Relaxed point defects in GaInAs2 (Pmc21)

Each is one defect in a periodic cell, named by the atoms that it adds and removes. Nearby atoms may have rearranged, and its site needn't be the most stable one. Unless it was free, the lattice is the bulk crystal's, which may come from another functional.

One As vacancy (As23Ga12In12, charge +3), relaxed in r2SCAN+rVV10:
47
Lattice="0 7.1794 -6.8136 0 7.1794 6.8136 12.3568 0 0" pbc="T T T"
As 0.017 9.666 -4.371
As 4.065 9.675 -4.379
As 8.221 9.699 -4.352
As 2.059 5.877 -4.2
As 6.204 5.905 -4.166
As 10.268 5.902 -4.168
Ga 4.164 4.766 -3.457
Ga 12.312 4.765 -3.459
Ga 8.238 4.742 -3.398
In 6.177 8.4 -3.404
In 10.259 8.394 -3.404
In 2.045 8.383 -3.345
As 4.212 4.641 -0.98
As 12.291 4.642 -0.978
As 8.247 4.653 -0.957
As 8.251 11.859 -0.957
As 4.161 11.84 -0.914
As 12.341 11.846 -0.918
As 6.206 8.474 -0.777
As 10.277 8.471 -0.779
As 2.06 1.301 -0.724
As 6.202 1.282 -0.721
As 10.281 1.284 -0.722
As 2.064 8.506 -0.701
In 2.075 5.946 -0.511
Ga 4.156 2.415 -0.014
Ga 8.243 2.443 0.026
Ga 12.325 2.417 -0.01
In 6.231 5.982 -0.03
In 10.268 5.979 -0.03
Ga 4.175 9.577 -0.011
Ga 8.245 9.628 -0.004
Ga 12.312 9.578 -0.018
In 2.074 13.135 -0.042
In 6.227 13.145 0.037
In 10.275 13.148 0.034
As 4.197 9.673 2.431
As 8.231 9.696 2.444
As 12.259 9.673 2.425
As 10.234 5.949 2.601
As 6.244 5.955 2.602
Ga 8.237 4.743 3.414
In 6.224 8.424 3.494
In 10.237 8.42 3.492
In 2.048 8.903 3.545
Ga 4.609 4.515 3.553
Ga 11.873 4.517 3.556

One As vacancy (As23Ga12In12, charge -3), loosely relaxed in r2SCAN+rVV10:
47
Lattice="0 7.1794 -6.8136 0 7.1794 6.8136 12.3568 0 0" pbc="T T T"
As 8.244 9.661 -4.338
As 2.061 5.926 -4.151
As 6.101 5.914 -4.151
As 10.385 5.898 -4.154
Ga 0.072 4.613 -3.413
Ga 4.058 4.625 -3.413
Ga 8.24 4.843 -3.442
In 2.062 8.496 -3.442
In 6.07 8.495 -3.404
In 10.415 8.479 -3.409
As 2.059 1.228 -1.006
As 8.241 4.704 -0.97
As 0.082 4.716 -0.947
As 4.046 4.718 -0.947
As 2.064 8.536 -0.852
As 4.138 11.843 -0.89
As 12.354 11.826 -0.888
As 8.244 11.898 -0.948
As 6.162 1.338 -0.774
As 10.304 1.331 -0.781
As 6.156 8.493 -0.752
As 10.316 8.483 -0.757
Ga 0.082 2.429 -0.048
Ga 4.027 2.434 -0.036
Ga 8.234 2.448 -0.003
In 10.331 5.945 -0.001
In 6.15 5.951 0.002
Ga 8.237 9.633 -0.015
In 2.064 13.177 0.034
In 6.16 13.18 0.018
In 10.334 13.172 0.013
Ga 0.03 9.598 0.109
Ga 4.091 9.619 0.112
In 2.061 6.104 0.245
As 0.059 2.712 2.431
As 4.06 2.726 2.446
As 8.237 9.75 2.454
As 6.229 5.932 2.646
As 10.238 5.926 2.643
As 0.311 9.435 2.552
As 3.811 9.452 2.553
In 2.048 6.899 3.035
Ga 8.235 4.768 3.391
In 6.11 8.479 3.363
In 10.359 8.473 3.356
Ga 0.076 5.073 3.455
Ga 4.031 5.09 3.454

One As vacancy (As23Ga12In12, charge +1), relaxed in r2SCAN+rVV10:
47
Lattice="0 7.1794 -6.8136 0 7.1794 6.8136 12.3568 0 0" pbc="T T T"
As 3.963 9.612 -4.315
As 8.383 9.612 -4.306
As 6.172 5.863 -4.165
As 2.015 5.957 -4.136
As 10.331 5.964 -4.133
In 1.57 8.553 -3.471
In 10.768 8.555 -3.456
Ga 12.35 4.744 -3.441
Ga 4.083 4.778 -3.402
Ga 8.264 4.777 -3.403
In 6.167 8.375 -3.396
As 0.012 4.705 -0.959
As 4.139 4.686 -0.948
As 8.243 4.684 -0.946
As 0 11.812 -0.873
As 4.137 11.861 -0.949
As 8.226 11.868 -0.949
As 10.236 1.231 -0.755
As 2.036 8.481 -0.81
As 6.174 8.481 -0.758
As 10.318 8.488 -0.801
As 2.121 1.23 -0.748
As 6.179 1.314 -0.734
Ga 0.002 2.361 -0.489
Ga 4.131 2.472 0.047
In 2.088 5.978 -0.031
In 6.192 5.98 0.014
In 10.294 5.982 -0.035
Ga 4.104 9.616 -0.014
Ga 8.241 9.621 -0.024
In 6.18 13.158 0.024
Ga 8.227 2.47 0.054
Ga 0.005 9.536 0.073
In 2.078 13.079 0.061
In 10.284 13.084 0.064
As 8.259 9.691 2.44
As 12.35 9.64 2.512
As 4.085 9.687 2.455
As 2.065 5.812 2.613
As 10.302 5.817 2.607
As 6.181 5.887 2.651
Ga 4.137 4.696 3.403
Ga 8.225 4.704 3.403
In 2.065 8.347 3.411
In 6.174 8.43 3.426
In 10.275 8.354 3.403
Ga 0.002 4.921 3.547

One As vacancy (As23Ga12In12, charge -1), relaxed in r2SCAN+rVV10:
47
Lattice="0 7.1794 -6.8136 0 7.1794 6.8136 12.3568 0 0" pbc="T T T"
As 0.035 9.666 -4.447
As 8.242 9.656 -4.367
As 10.37 5.852 -4.246
As 2.029 5.903 -4.148
As 6.07 5.942 -4.105
Ga 8.224 4.839 -3.464
Ga 0.047 4.614 -3.422
In 10.345 8.393 -3.431
In 6.068 8.538 -3.4
Ga 4.013 4.743 -3.271
In 2.085 8.42 -3.332
As 0.076 11.861 -1.192
As 12.3 4.645 -0.977
As 8.155 4.683 -0.996
As 2.071 1.236 -0.855
As 4.098 11.835 -0.906
As 8.209 11.882 -0.944
As 10.266 1.266 -0.83
As 3.894 4.771 -0.766
As 6.18 8.477 -0.758
As 10.331 8.499 -0.795
As 6.141 1.322 -0.738
As 2.081 8.337 -0.668
Ga 12.338 2.373 -0.099
In 10.223 5.962 -0.061
In 10.366 13.101 -0.097
Ga 8.231 2.436 -0.021
Ga 4.061 2.474 0.042
In 6.098 5.954 0.018
Ga 0.087 9.636 -0.021
Ga 8.251 9.624 -0.03
In 2.037 13.131 0.044
Ga 4.12 9.584 0.063
In 6.126 13.159 0.057
In 1.719 5.89 0.581
As 8.319 9.756 2.43
As 4.011 2.782 2.52
As 0.304 9.478 2.461
As 4.138 9.655 2.526
As 10.251 5.922 2.576
As 6.268 5.938 2.656
Ga 0.089 4.873 2.993
In 2.483 7.697 3.348
In 10.41 8.457 3.328
Ga 8.262 4.728 3.412
In 6.285 8.459 3.415
Ga 4.034 5.206 3.483

One As vacancy (As23Ga12In12, charge -2, atomic moments summing to 0.6 μB), relaxed in r2SCAN+rVV10:
47
Lattice="0 7.1794 -6.8136 0 7.1794 6.8136 12.3568 0 0" pbc="T T T"
As 8.243 9.654 -4.343
As 10.377 5.903 -4.185
As 2.047 5.918 -4.128
As 6.075 5.901 -4.138
Ga 8.232 4.847 -3.454
Ga 0.047 4.627 -3.416
Ga 4.029 4.631 -3.368
In 2.071 8.477 -3.404
In 6.07 8.488 -3.401
In 10.412 8.476 -3.427
As 2.06 1.207 -0.966
As 8.217 4.691 -0.982
As 0.033 11.85 -0.995
As 0.015 4.684 -0.949
As 4.025 4.712 -0.887
As 4.122 11.834 -0.9
As 8.239 11.89 -0.941
As 6.163 1.322 -0.759
As 10.293 1.311 -0.795
As 2.07 8.504 -0.782
As 6.171 8.483 -0.753
As 10.323 8.494 -0.78
Ga 0.047 2.401 -0.055
Ga 4.048 2.422 -0.014
Ga 8.238 2.443 -0.001
In 6.152 5.953 0.015
In 10.283 5.965 -0.016
Ga 8.246 9.629 -0.019
In 6.152 13.163 0.03
In 10.35 13.151 -0.024
Ga 0.027 9.629 0.073
Ga 4.122 9.609 0.109
In 2.064 13.154 0.063
In 1.968 6.04 0.247
As 0.074 2.689 2.412
As 8.247 9.758 2.446
As 4.057 2.73 2.463
As 0.287 9.47 2.521
As 10.23 5.938 2.621
As 3.879 9.462 2.552
As 6.258 5.93 2.654
In 2.151 7.138 3.167
Ga 0.096 5.086 3.306
In 10.357 8.48 3.348
Ga 8.249 4.745 3.406
Ga 4.049 5.116 3.445
In 6.157 8.469 3.385

One Ga vacancy (As24Ga11In12, charge -3), loosely relaxed in r2SCAN+rVV10:
47
Lattice="0 7.1794 -6.8136 0 7.1794 6.8136 12.3568 0 0" pbc="T T T"
As 4.099 9.656 -4.376
As 8.252 9.661 -4.372
As 2.051 5.916 -4.183
As 6.178 5.88 -4.187
As 10.305 5.914 -4.179
Ga 4.095 4.763 -3.406
Ga 8.264 4.761 -3.403
In 6.176 8.408 -3.414
In 1.936 8.462 -3.42
In 10.414 8.463 -3.416
Ga 0.003 4.776 -3.299
As 4.103 11.856 -0.97
As 8.266 11.858 -0.967
As 0.006 4.363 -0.882
As 4.102 4.682 -0.943
As 8.261 4.683 -0.939
As 0.002 11.885 -0.914
As 6.186 1.298 -0.775
As 2.039 8.465 -0.763
As 6.181 8.477 -0.764
As 10.321 8.462 -0.758
As 1.887 1.439 -0.674
As 10.484 1.446 -0.671
Ga 4.058 2.368 -0.061
Ga 8.312 2.371 -0.055
In 1.927 5.911 -0.045
In 6.181 5.943 -0.01
In 10.436 5.908 -0.041
Ga 0.002 9.644 0.05
Ga 4.095 9.608 -0.003
Ga 8.268 9.609 -0.002
In 6.182 13.133 -0.029
In 2.076 13.268 -0.036
In 10.291 13.276 -0.032
As 12.353 2.524 2.182
As 0 9.689 2.497
As 4.091 9.676 2.46
As 8.267 9.676 2.461
As 2.029 5.885 2.628
As 6.177 5.886 2.634
As 10.324 5.889 2.63
Ga 12.355 4.615 3.424
Ga 4.093 4.736 3.367
Ga 8.263 4.74 3.372
In 6.178 8.411 3.4
In 2.051 8.374 3.532
In 10.308 8.377 3.535

One Ga vacancy (As24Ga11In12, charge -2, atomic moments summing to 0.6 μB), loosely relaxed in r2SCAN+rVV10:
47
Lattice="0 7.1794 -6.8136 0 7.1794 6.8136 12.3568 0 0" pbc="T T T"
As 4.098 9.658 -4.371
As 8.251 9.665 -4.368
As 2.047 5.924 -4.17
As 6.178 5.887 -4.19
As 10.309 5.921 -4.167
Ga 4.102 4.77 -3.408
Ga 8.254 4.769 -3.408
In 6.175 8.413 -3.413
In 1.929 8.48 -3.424
In 10.415 8.481 -3.419
Ga 0.002 4.747 -3.34
As 4.078 11.863 -0.964
As 8.287 11.863 -0.961
As 0.008 4.376 -0.907
As 4.124 4.674 -0.946
As 8.243 4.68 -0.946
As 0 11.876 -0.917
As 6.193 1.277 -0.777
As 2.03 8.444 -0.771
As 10.333 8.44 -0.766
As 6.183 8.492 -0.768
As 1.896 1.461 -0.691
As 10.491 1.47 -0.678
Ga 4.078 2.364 -0.052
Ga 8.302 2.372 -0.048
In 1.972 5.882 -0.017
In 10.4 5.877 -0.02
In 6.183 5.96 0.001
Ga 0.004 9.618 0.041
Ga 4.089 9.602 -0.002
Ga 8.278 9.601 0.002
In 6.182 13.107 -0.027
In 2.051 13.264 -0.017
In 10.311 13.27 -0.012
As 12.35 2.538 2.164
As 4.093 9.683 2.457
As 8.263 9.682 2.458
As 12.355 9.668 2.476
As 2.028 5.883 2.641
As 6.174 5.889 2.639
As 10.319 5.895 2.639
Ga 12.346 4.627 3.427
Ga 4.095 4.741 3.375
Ga 8.258 4.745 3.377
In 6.176 8.415 3.4
In 2.058 8.387 3.517
In 10.299 8.393 3.528

One In vacancy (As24Ga12In11, charge -3), relaxed in r2SCAN+rVV10:
47
Lattice="0 7.1794 -6.8136 0 7.1794 6.8136 12.3568 0 0" pbc="T T T"
As 0.023 9.685 -4.367
As 4.09 9.685 -4.365
As 8.237 9.67 -4.366
As 6.148 5.866 -4.151
As 10.318 5.869 -4.153
As 2.054 5.888 -4.143
Ga 8.235 4.751 -3.401
In 6.147 8.403 -3.39
In 10.324 8.404 -3.387
Ga 0.023 4.705 -3.275
Ga 4.089 4.701 -3.27
In 2.056 8.404 -3.26
As 0.003 11.871 -0.952
As 4.113 11.871 -0.956
As 8.238 11.852 -0.952
As 8.237 4.729 -0.932
As 0.347 4.83 -0.85
As 2.056 1.29 -0.773
As 6.157 1.32 -0.77
As 10.315 1.321 -0.777
As 3.764 4.836 -0.842
As 6.14 8.46 -0.746
As 10.333 8.462 -0.742
As 2.059 8.206 -0.643
Ga 0.023 2.559 -0.051
In 6.019 5.884 -0.051
In 10.455 5.885 -0.052
Ga 8.238 2.454 -0.036
Ga 4.089 2.559 -0.049
Ga 0.127 9.593 -0.046
Ga 3.994 9.593 -0.047
Ga 8.236 9.571 -0.021
In 2.059 13.156 0.045
In 6.164 13.152 0.015
In 10.309 13.157 0.015
As 2.057 5.86 2.32
As 0.039 9.683 2.445
As 4.074 9.68 2.448
As 8.231 9.67 2.454
As 6.143 5.861 2.624
As 10.322 5.865 2.622
Ga 0.119 4.79 3.381
Ga 3.994 4.79 3.381
Ga 8.234 4.763 3.385
In 2.055 8.243 3.382
In 6.137 8.385 3.388
In 10.329 8.388 3.382

One In vacancy (As24Ga12In11, charge -2, atomic moments summing to 0.6 μB), loosely relaxed in r2SCAN+rVV10:
47
Lattice="0 7.1794 -6.8136 0 7.1794 6.8136 12.3568 0 0" pbc="T T T"
As 0.019 9.686 -4.355
As 4.097 9.69 -4.359
As 8.237 9.674 -4.373
As 2.058 5.882 -4.169
As 6.15 5.873 -4.159
As 10.32 5.877 -4.16
Ga 8.235 4.761 -3.406
In 6.157 8.411 -3.398
In 10.311 8.411 -3.393
Ga 0.022 4.741 -3.269
Ga 4.093 4.733 -3.265
In 2.059 8.39 -3.315
As 0.033 11.849 -0.968
As 4.084 11.844 -0.969
As 8.239 4.703 -0.94
As 8.239 11.868 -0.947
As 2.06 1.285 -0.784
As 6.143 1.312 -0.775
As 10.336 1.316 -0.778
As 0.366 4.841 -0.837
As 3.746 4.848 -0.832
As 6.171 8.446 -0.757
As 10.302 8.448 -0.752
As 2.056 8.291 -0.685
Ga 8.24 2.423 -0.038
Ga 0.036 2.541 -0.029
Ga 4.086 2.543 -0.034
In 6.034 5.868 -0.043
In 10.441 5.87 -0.042
Ga 0.052 9.574 -0.003
Ga 4.065 9.568 -0.004
Ga 8.237 9.589 -0.004
In 2.061 13.147 0.044
In 6.144 13.129 0.011
In 10.332 13.137 0.01
As 2.049 5.859 2.287
As 0.03 9.696 2.475
As 4.084 9.689 2.475
As 8.233 9.676 2.462
As 6.147 5.865 2.627
As 10.306 5.869 2.628
Ga 0.1 4.804 3.371
Ga 3.995 4.804 3.37
Ga 8.226 4.761 3.392
In 2.054 8.252 3.38
In 6.149 8.386 3.39
In 10.321 8.391 3.386

One interstitial As atom (As25Ga12In12, charge +1), loosely relaxed in r2SCAN+rVV10:
49
Lattice="0 7.1794 -6.8136 0 7.1794 6.8136 12.3568 0 0" pbc="T T T"
As 0.31 9.708 -4.334
As 4.22 9.652 -4.344
As 6.198 5.83 -4.224
As 10.386 5.784 -4.202
As 2.088 5.88 -4.148
Ga 8.274 4.766 -3.488
Ga 0.075 4.676 -3.39
Ga 4.126 4.75 -3.392
In 10.649 8.218 -3.365
In 2.243 8.344 -3.305
In 6.236 8.264 -3.348
As 8.239 4.805 -1.061
As 4.123 11.843 -0.985
As 8.264 11.837 -0.978
As 6.02 1.196 -0.887
As 4.151 4.647 -0.942
As 0.039 4.653 -0.936
As 0.032 11.845 -0.917
As 2.102 1.23 -0.779
As 10.327 8.428 -0.774
As 6.179 8.476 -0.753
As 2.068 8.44 -0.708
As 10.251 1.339 -0.577
Ga 7.873 2.569 -0.281
Ga 8.261 9.584 -0.053
Ga 0.138 2.419 0.014
Ga 4.093 2.414 0.025
In 2.098 5.927 0.021
In 6.173 5.972 0.016
Ga 0.002 9.594 0.028
Ga 4.112 9.627 -0.033
In 2.1 13.108 0.043
In 6.193 13.077 -0.027
In 10.318 13.121 0.001
In 10.341 5.904 0.064
As 9.861 2.718 1.603
As 7.482 2.916 2.135
As 8.264 9.691 2.417
As 4.054 9.755 2.401
As 0.051 9.623 2.49
As 2.097 5.864 2.645
As 6.11 6.043 2.636
As 10.33 5.873 2.713
In 6.112 8.531 3.315
Ga 4.148 4.733 3.384
Ga 8.145 4.93 3.406
In 2.123 8.346 3.414
Ga 0.074 4.735 3.455
In 10.292 8.433 3.452

One interstitial As atom (As25Ga12In12, charge +3), loosely relaxed in r2SCAN+rVV10:
49
Lattice="0 7.1794 -6.8136 0 7.1794 6.8136 12.3568 0 0" pbc="T T T"
As 4.143 9.704 -4.374
As 8.246 9.698 -4.361
As 12.335 9.703 -4.372
As 2.038 5.827 -4.152
As 10.295 5.858 -4.154
As 6.137 5.842 -4.144
Ga 4.085 4.716 -3.36
Ga 8.216 4.74 -3.393
Ga 12.338 4.722 -3.377
In 2.06 8.291 -3.339
In 6.295 8.295 -3.321
In 10.188 8.305 -3.317
As 8.215 4.7 -0.951
As 4.084 4.695 -0.885
As 12.353 4.694 -0.905
As 8.224 11.843 -0.937
As 4.116 11.911 -0.91
As 12.325 11.912 -0.906
As 6.292 1.235 -0.79
As 10.183 1.245 -0.801
As 2.043 8.66 -0.761
As 2.059 1.327 -0.684
As 6.151 8.486 -0.727
As 10.291 8.479 -0.723
Ga 4.314 2.381 -0.087
Ga 12.171 2.384 -0.089
In 2.028 6.192 -0.061
Ga 8.237 2.482 0.004
In 6.177 5.974 0.03
In 10.266 5.963 0.025
Ga 8.226 9.622 -0.001
Ga 4.145 9.681 0.025
Ga 12.296 9.68 0.02
In 2.044 13.144 0.043
In 6.196 13.118 0.045
In 10.246 13.131 0.038
As 2.062 3.554 1.341
As 8.237 9.708 2.437
As 4.156 9.664 2.477
As 12.313 9.667 2.47
As 6.22 5.907 2.645
As 10.241 5.896 2.639
As 2.042 5.844 2.655
Ga 8.231 4.749 3.443
In 6.233 8.397 3.404
In 10.246 8.389 3.393
Ga 4.223 4.803 3.476
Ga 12.238 4.797 3.479
In 2.054 8.541 3.467

One interstitial As atom (As25Ga12In12, charge -1), loosely relaxed in r2SCAN+rVV10:
49
Lattice="0 7.1794 -6.8136 0 7.1794 6.8136 12.3568 0 0" pbc="T T T"
As 12.336 9.644 -4.399
As 4.062 9.677 -4.373
As 8.163 9.667 -4.398
As 2.087 5.93 -4.195
As 6.073 5.949 -4.19
As 10.261 5.945 -4.201
Ga 0.019 4.848 -3.473
Ga 8.146 4.871 -3.461
Ga 4.087 4.72 -3.408
In 2.034 8.39 -3.372
In 6.102 8.414 -3.382
In 10.242 8.44 -3.44
As 4.095 4.673 -0.96
As 8.208 4.661 -1.015
As 12.349 4.65 -1.03
As 8.191 11.835 -0.962
As 12.341 11.829 -0.963
As 4.087 11.799 -0.917
As 2.03 1.265 -0.794
As 6.133 1.27 -0.79
As 10.259 1.261 -0.76
As 10.252 8.51 -0.827
As 2.012 8.431 -0.739
As 6.137 8.434 -0.746
In 10.293 5.984 -0.114
Ga 4.08 2.428 -0.028
Ga 8.188 2.421 -0.049
Ga 12.336 2.415 -0.049
Ga 4.077 9.564 0.036
Ga 8.188 9.597 0.011
Ga 12.315 9.595 0.008
In 2.038 13.127 -0.009
In 6.138 13.13 -0.005
In 10.267 13.105 -0.031
In 2.011 5.916 0.052
In 6.179 5.923 0.052
As 8.959 6.49 2.237
As 11.545 6.469 2.238
As 4.068 9.653 2.48
As 8.152 9.84 2.451
As 12.312 9.811 2.452
As 2.157 5.864 2.672
As 5.986 5.868 2.67
Ga 0.113 4.661 3.412
Ga 8.036 4.688 3.421
In 1.954 8.386 3.382
In 6.173 8.388 3.385
Ga 4.072 4.695 3.46
In 10.22 8.55 3.458

One interstitial As atom (As25Ga12In12, charge -3), relaxed in r2SCAN+rVV10:
49
Lattice="0 7.1794 -6.8136 0 7.1794 6.8136 12.3568 0 0" pbc="T T T"
As 0.158 9.554 -4.406
As 3.965 9.569 -4.413
As 6.115 6.085 -4.206
As 10.369 6.074 -4.213
As 2.067 5.66 -4.14
Ga 4.229 4.677 -3.421
Ga 12.266 4.669 -3.419
Ga 8.247 5.155 -3.38
In 2.07 8.123 -3.384
In 6.17 8.612 -3.45
In 10.314 8.593 -3.428
As 8.247 11.758 -1.07
As 4.202 4.639 -0.961
As 12.285 4.639 -0.965
As 8.248 4.71 -0.968
As 10.292 1.223 -0.855
As 0.069 11.786 -0.891
As 4.069 11.793 -0.909
As 2.058 1.241 -0.801
As 6.187 1.22 -0.847
As 2.057 8.359 -0.756
As 6.147 8.473 -0.82
As 10.309 8.463 -0.796
Ga 4.132 2.378 -0.06
Ga 8.242 2.41 -0.117
Ga 12.349 2.38 -0.059
In 6.233 13.062 -0.053
In 10.259 13.069 -0.061
In 2.063 5.82 -0.025
Ga 0.009 9.537 -0.005
Ga 4.104 9.549 -0.009
In 2.074 13.115 0.069
In 6.223 5.977 0.17
In 10.275 5.96 0.191
Ga 8.218 9.511 0.19
As 8.251 7.205 1.679
As 8.251 2.657 2.351
As 4.193 9.605 2.454
As 12.27 9.596 2.452
As 2.038 5.88 2.61
As 8.207 10.16 2.592
As 10.644 5.649 2.812
As 5.825 5.665 2.786
Ga 8.238 5.015 3.214
In 6.328 8.306 3.296
In 10.123 8.32 3.285
In 2.055 8.39 3.379
Ga 0.234 4.533 3.482
Ga 3.872 4.563 3.461

One interstitial As atom (As25Ga12In12, charge +2, atomic moments summing to 0.6 μB), loosely relaxed in r2SCAN+rVV10:
49
Lattice="0 7.1794 -6.8136 0 7.1794 6.8136 12.3568 0 0" pbc="T T T"
As 4.151 9.689 -4.358
As 8.201 9.696 -4.366
As 12.284 9.669 -4.33
As 2.049 5.833 -4.157
As 6.176 5.855 -4.177
As 10.287 5.864 -4.151
Ga 4.129 4.739 -3.406
Ga 8.232 4.731 -3.393
Ga 12.334 4.732 -3.388
In 2.029 8.306 -3.346
In 6.277 8.302 -3.325
In 10.171 8.331 -3.336
As 4.128 4.717 -0.955
As 0.003 4.701 -0.924
As 8.238 4.688 -0.947
As 8.231 11.845 -0.94
As 4.122 11.899 -0.908
As 12.323 11.899 -0.893
As 6.24 1.265 -0.791
As 10.215 1.264 -0.774
As 2.041 8.62 -0.753
As 2.053 1.321 -0.707
As 6.166 8.481 -0.729
As 10.282 8.474 -0.726
Ga 4.249 2.432 -0.069
In 2.071 6.133 -0.081
Ga 12.219 2.409 -0.049
Ga 8.223 2.462 -0.002
In 6.196 5.968 0.015
In 10.285 5.965 0.027
Ga 8.234 9.62 0.01
Ga 4.143 9.659 0.011
Ga 12.297 9.66 0.027
In 6.202 13.142 0.021
In 10.251 13.142 0.045
In 2.046 13.151 0.033
As 2.074 3.597 1.435
As 4.152 9.674 2.462
As 8.227 9.692 2.45
As 12.299 9.666 2.477
As 6.209 5.898 2.639
As 10.246 5.883 2.646
As 2.033 5.873 2.677
Ga 8.225 4.742 3.436
In 6.207 8.389 3.406
In 10.245 8.377 3.417
Ga 4.207 4.797 3.475
Ga 12.246 4.768 3.49
In 2.053 8.536 3.457

One interstitial As atom (As25Ga12In12, charge -2, atomic moments summing to 0.6 μB), loosely relaxed in r2SCAN+rVV10:
49
Lattice="0 7.1794 -6.8136 0 7.1794 6.8136 12.3568 0 0" pbc="T T T"
As 0.138 9.527 -4.407
As 3.985 9.554 -4.402
As 2.058 5.672 -4.151
As 10.35 6.023 -4.212
As 6.098 6.052 -4.208
Ga 4.194 4.672 -3.413
Ga 12.278 4.666 -3.418
Ga 8.217 5.103 -3.402
In 2.072 8.132 -3.38
In 10.309 8.54 -3.431
In 6.174 8.566 -3.438
As 4.188 4.646 -0.955
As 12.3 4.64 -0.966
As 8.244 4.714 -0.972
As 8.241 11.817 -1.048
As 0.059 11.793 -0.913
As 4.066 11.801 -0.926
As 2.056 1.245 -0.799
As 6.186 1.243 -0.827
As 10.282 1.241 -0.834
As 2.054 8.372 -0.755
As 6.157 8.482 -0.804
As 10.307 8.47 -0.8
Ga 8.236 2.427 -0.091
Ga 12.352 2.385 -0.056
In 10.281 13.089 -0.054
Ga 4.122 2.388 -0.05
In 2.061 5.84 -0.015
Ga 0.009 9.55 -0.01
Ga 4.104 9.559 -0.008
In 6.197 13.086 -0.049
In 6.215 5.99 0.141
In 10.29 5.972 0.138
Ga 8.23 9.571 0.104
In 2.068 13.118 0.058
As 8.278 7.222 1.751
As 8.247 2.626 2.375
As 12.296 9.602 2.444
As 4.184 9.609 2.451
As 8.235 10.087 2.535
As 2.039 5.866 2.623
As 5.859 5.704 2.763
As 10.627 5.678 2.768
Ga 8.243 4.945 3.277
In 6.301 8.333 3.335
In 10.183 8.327 3.323
Ga 3.895 4.552 3.446
In 2.061 8.383 3.384
Ga 0.222 4.511 3.459

One interstitial In atom (As24Ga12In13, charge +3), loosely relaxed in r2SCAN+rVV10:
49
Lattice="0 7.1794 -6.8136 0 7.1794 6.8136 12.3568 0 0" pbc="T T T"
In 8.229 7.218 -5.51
As 0.027 9.682 -4.348
As 4.07 9.692 -4.346
As 8.223 9.676 -4.325
As 2.086 5.893 -4.142
As 6.175 5.908 -4.126
As 10.321 5.895 -4.144
Ga 0.096 4.69 -3.386
Ga 4.079 4.671 -3.374
Ga 8.256 4.696 -3.357
In 2.055 8.396 -3.345
In 6.072 8.472 -3.276
In 10.382 8.456 -3.281
As 12.346 4.661 -0.952
As 0.127 11.795 -0.966
As 3.973 11.78 -0.971
As 4.156 4.661 -0.939
As 8.248 4.824 -0.934
As 8.228 11.848 -0.92
As 2.063 1.32 -0.739
As 6.215 1.294 -0.713
As 10.288 1.319 -0.746
As 2.071 8.438 -0.734
As 6.171 8.505 -0.683
As 10.316 8.495 -0.687
Ga 8.258 2.618 -0.052
In 6 13.007 -0.075
In 10.441 13.041 -0.098
Ga 0.003 2.431 0.031
Ga 4.113 2.434 0.039
In 2.054 5.92 0.013
In 6.148 6.006 0.047
Ga 0.035 9.578 0.044
Ga 8.249 9.605 0.041
In 10.351 5.993 0.054
Ga 4.099 9.571 0.064
In 2.056 13.21 0.062
As 4.108 9.634 2.505
As 0.002 9.663 2.481
As 8.224 9.663 2.486
As 2.058 5.899 2.637
As 6.166 5.859 2.667
As 10.322 5.881 2.672
Ga 0.035 4.743 3.398
Ga 4.09 4.751 3.394
In 10.29 8.399 3.428
Ga 8.255 4.844 3.453
In 2.037 8.373 3.46
In 6.192 8.367 3.457

One interstitial In atom (As24Ga12In13, charge +1), relaxed in r2SCAN+rVV10:
49
Lattice="0 7.1794 -6.8136 0 7.1794 6.8136 12.3568 0 0" pbc="T T T"
In 8.265 7.201 -5.535
As 0.047 9.687 -4.374
As 4.118 9.689 -4.376
As 8.259 9.766 -4.304
As 2.094 5.903 -4.166
As 6.115 5.871 -4.154
As 10.414 5.87 -4.167
Ga 0.097 4.717 -3.365
Ga 4.079 4.719 -3.359
Ga 8.269 4.736 -3.425
In 2.085 8.404 -3.382
In 6.139 8.444 -3.339
In 10.38 8.442 -3.342
As 8.259 4.785 -0.977
As 0.144 11.776 -1.018
As 4.025 11.783 -1.019
As 0.02 4.677 -0.929
As 4.136 4.676 -0.928
As 8.259 11.928 -0.907
As 2.076 1.297 -0.77
As 6.176 1.306 -0.778
As 10.344 1.31 -0.775
As 2.082 8.427 -0.758
As 6.193 8.505 -0.727
As 10.319 8.501 -0.731
In 5.999 13.071 -0.064
In 10.526 13.071 -0.083
Ga 0.035 2.437 -0.007
Ga 4.129 2.434 -0.008
Ga 8.259 2.568 -0.043
In 2.08 5.942 0.016
In 6.174 5.996 0.021
In 10.34 5.994 0.024
Ga 0.05 9.576 0.014
Ga 4.109 9.584 0.015
Ga 8.259 9.655 -0.002
In 2.082 13.171 0.028
As 0.033 9.681 2.458
As 4.119 9.69 2.46
As 8.256 9.677 2.453
As 2.079 5.903 2.628
As 6.181 5.913 2.647
As 10.332 5.911 2.649
Ga 0.04 4.752 3.35
Ga 4.122 4.753 3.352
In 2.075 8.389 3.416
In 6.176 8.42 3.4
In 10.331 8.418 3.404
Ga 8.254 4.848 3.459
